Relaxed surfaces of GaLiO2 (Pna21)

Miller indices refer to the conventional cell with roughly a = 5.4 Å, b = 6.3 Å, c = 5.0 Å. A slab's termination, or an adsorbate's site, needn't be the most stable one. Unless it was free, the lattice is the bulk crystal's, which may come from another functional.

A (010) slab (8 Ga, 8 Li and 16 O atoms), relaxed in r2SCAN+rVV10:
32
Lattice="4.9862 0 0 0 5.3793 0 0 0 25.2735" pbc="T T F"
O 4.364 4.956 7.044
Li 2.541 4.897 7.1
O 1.827 3.079 7.206
Ga 0.08 3.423 7.408
Li 4.952 0.492 8.598
O 4.335 2.293 8.633
O 1.931 0.454 8.745
Ga 2.486 2.202 8.68
O 1.936 3.14 10.191
Ga 2.495 4.898 10.239
Li 4.959 3.095 10.327
O 4.347 4.97 10.312
O 1.853 0.344 11.764
Ga 0.003 0.408 11.835
Li 2.471 2.213 11.848
O 4.435 2.162 11.937
O 4.435 4.852 13.336
Ga 0.003 3.097 13.438
Li 2.471 4.903 13.425
O 1.853 3.033 13.509
Li 4.959 0.406 14.947
Ga 2.495 2.208 15.034
O 4.347 2.28 14.962
O 1.936 0.451 15.083
O 1.931 3.144 16.529
Ga 2.486 4.892 16.594
O 4.335 4.982 16.64
Li 4.952 3.182 16.676
Ga 0.08 0.734 17.866
O 1.827 0.389 18.068
Li 2.541 2.208 18.173
O 4.364 2.266 18.23

A (010) slab (8 Ga, 8 Li and 16 O atoms), relaxed in r2SCAN+rVV10:
32
Lattice="4.9862 0 0 0 5.3793 0 0 0 25.2661" pbc="T T F"
O 1.878 0.391 6.999
Li 2.532 2.139 7.112
O 4.388 2.217 7.227
Ga 0.199 0.613 7.36
Li 2.484 4.923 8.569
O 4.405 4.918 8.61
O 1.834 3.066 8.735
Ga 4.976 3.179 8.687
O 4.329 2.329 10.202
O 1.921 0.481 10.315
Li 4.941 0.46 10.305
Ga 2.476 2.238 10.255
O 1.92 3.171 11.757
Ga 2.465 4.929 11.818
Li 4.943 3.135 11.861
O 4.315 5.003 11.924
O 1.822 0.376 13.342
Ga 4.958 0.451 13.448
Li 2.45 2.245 13.405
O 4.413 2.208 13.509
Ga 4.969 3.141 15.011
Li 2.448 4.919 14.961
O 4.415 4.898 14.952
O 1.836 3.05 15.064
O 4.328 2.313 16.531
Ga 2.483 2.201 16.579
O 1.912 0.461 16.656
Li 4.977 0.456 16.697
Ga 2.692 4.766 17.907
O 1.895 3.163 18.039
Li 0.039 3.24 18.154
O 4.371 4.989 18.268

A (120) slab (16 Ga, 16 Li and 32 O atoms), relaxed in r2SCAN+rVV10:
64
Lattice="4.9862 0 0 0 12.4796 0 0 0 23.3348" pbc="T T F"
O 1.911 12.367 6.978
O 1.815 3.124 7.134
Li 0.012 3.095 7.215
Li 0.055 6.135 7.226
O 1.926 9.22 7.22
O 1.908 6.181 7.257
Ga 0.266 0.008 7.446
Ga 0.206 9.349 7.576
Li 2.49 1.548 7.745
Li 2.555 10.923 7.906
Ga 2.414 4.541 7.984
Ga 2.516 7.665 8.04
O 4.375 7.816 7.992
O 4.437 10.908 7.98
O 4.384 1.436 8.091
O 4.285 4.677 8.139
O 1.81 4.633 9.787
O 1.938 7.822 9.809
O 1.791 1.41 9.851
Ga 4.941 1.562 9.88
Ga 4.957 4.632 9.854
Li 4.973 7.665 9.931
O 1.917 10.853 9.911
Li 4.949 10.91 9.982
O 4.3 0.04 10.725
Li 2.414 3.064 10.727
O 4.373 3.085 10.7
Ga 2.488 9.305 10.741
Ga 2.448 12.431 10.733
Li 2.44 6.145 10.753
O 4.395 6.107 10.831
O 4.345 9.306 10.847
O 1.852 9.244 12.488
O 1.902 12.443 12.504
O 1.88 2.985 12.635
Li 4.907 3.006 12.607
O 1.807 6.03 12.61
Ga 4.941 6.118 12.602
Ga 4.981 9.245 12.594
Li 4.933 12.405 12.581
Li 2.456 7.64 13.353
O 4.41 7.697 13.424
Li 2.48 10.885 13.404
Ga 2.463 1.438 13.481
O 4.303 1.437 13.548
Ga 2.448 4.508 13.455
O 4.284 4.66 13.483
O 4.431 10.727 13.525
O 1.792 1.393 15.196
O 1.891 4.634 15.243
O 1.882 10.734 15.343
Ga 0.023 10.885 15.295
Ga 4.907 1.529 15.351
Li 0.061 7.626 15.429
O 1.944 7.642 15.355
Li 4.983 4.522 15.59
Ga 2.7 9.201 15.758
Ga 2.759 6.062 15.889
Li 2.505 2.975 16.12
O 4.419 9.33 16.114
Li 2.549 12.414 16.108
O 4.401 12.368 16.078
O 4.308 2.946 16.201
O 4.404 6.183 16.356

A (100) slab (8 Ga, 8 Li and 16 O atoms), relaxed in r2SCAN+rVV10:
32
Lattice="4.9862 0 0 0 6.3241 0 0 0 23.0971" pbc="T T F"
Li 2.567 5.575 7.116
O 4.373 5.552 7.065
O 4.363 2.453 7.168
Ga 2.624 2.394 7.451
Li 4.968 0.75 7.851
O 1.831 3.933 7.858
Ga 4.943 4.093 7.86
O 1.92 0.855 8.035
O 4.436 3.981 9.692
Ga 2.489 0.729 9.819
O 4.329 0.692 9.849
Li 2.47 3.946 9.826
Li 4.958 2.35 10.591
Ga 4.958 5.472 10.634
O 1.828 5.552 10.618
O 1.935 2.263 10.686
O 4.428 5.425 12.411
Ga 2.465 2.31 12.463
O 4.321 2.39 12.48
Li 2.465 5.512 12.507
O 1.835 3.854 13.248
Li 4.963 0.784 13.271
Ga 4.982 3.891 13.278
O 1.942 0.818 13.405
O 4.413 4.017 15.062
O 4.324 0.771 15.239
Ga 2.45 0.931 15.238
Li 2.475 3.912 15.246
Ga 0.131 5.556 15.646
O 1.869 5.615 15.929
Li 0.074 2.413 15.982
O 1.88 2.39 16.032

A (010) slab (12 Ga, 12 Li and 24 O atoms), relaxed in r2SCAN+rVV10 with the first 24 atoms held:
48
Lattice="4.9862 0 0 0 5.3793 0 0 0 31.5976" pbc="T T F"
O 1.851 0.381 11.777
Li 2.473 2.249 11.842
Ga 0.001 0.449 11.853
O 4.437 2.206 11.919
Ga 0.001 3.139 13.42
Li 2.473 4.939 13.432
O 4.437 4.895 13.354
O 1.851 3.07 13.497
O 4.344 2.309 14.939
Li 4.966 0.44 15.004
Ga 2.494 2.24 15.015
O 1.943 0.484 15.081
O 1.943 3.174 16.516
Li 4.966 3.13 16.594
Ga 2.494 4.93 16.582
O 4.344 4.998 16.659
O 1.851 0.381 18.101
Ga 0.001 0.449 18.177
Li 2.473 2.249 18.166
O 4.437 2.206 18.244
Ga 0.001 3.139 19.744
O 4.437 4.895 19.678
O 1.851 3.07 19.821
Li 2.473 4.939 19.756
Li 2.539 4.94 7.108
O 4.362 4.999 7.053
O 1.826 3.121 7.21
Ga 0.078 3.464 7.41
Li 4.951 0.533 8.611
O 4.334 2.333 8.635
Ga 2.485 2.244 8.684
O 1.93 0.496 8.754
O 1.936 3.182 10.195
Ga 2.495 4.94 10.249
Li 4.96 3.14 10.324
O 4.346 5.012 10.327
Li 4.96 0.45 21.273
Ga 2.495 2.25 21.349
O 4.346 2.322 21.271
O 1.936 0.492 21.403
O 1.93 3.186 22.843
Ga 2.485 4.934 22.914
Li 4.951 3.222 22.987
O 4.334 5.023 22.963
Ga 0.078 0.775 24.187
O 1.826 0.432 24.387
Li 2.539 2.25 24.489
O 4.362 2.309 24.545
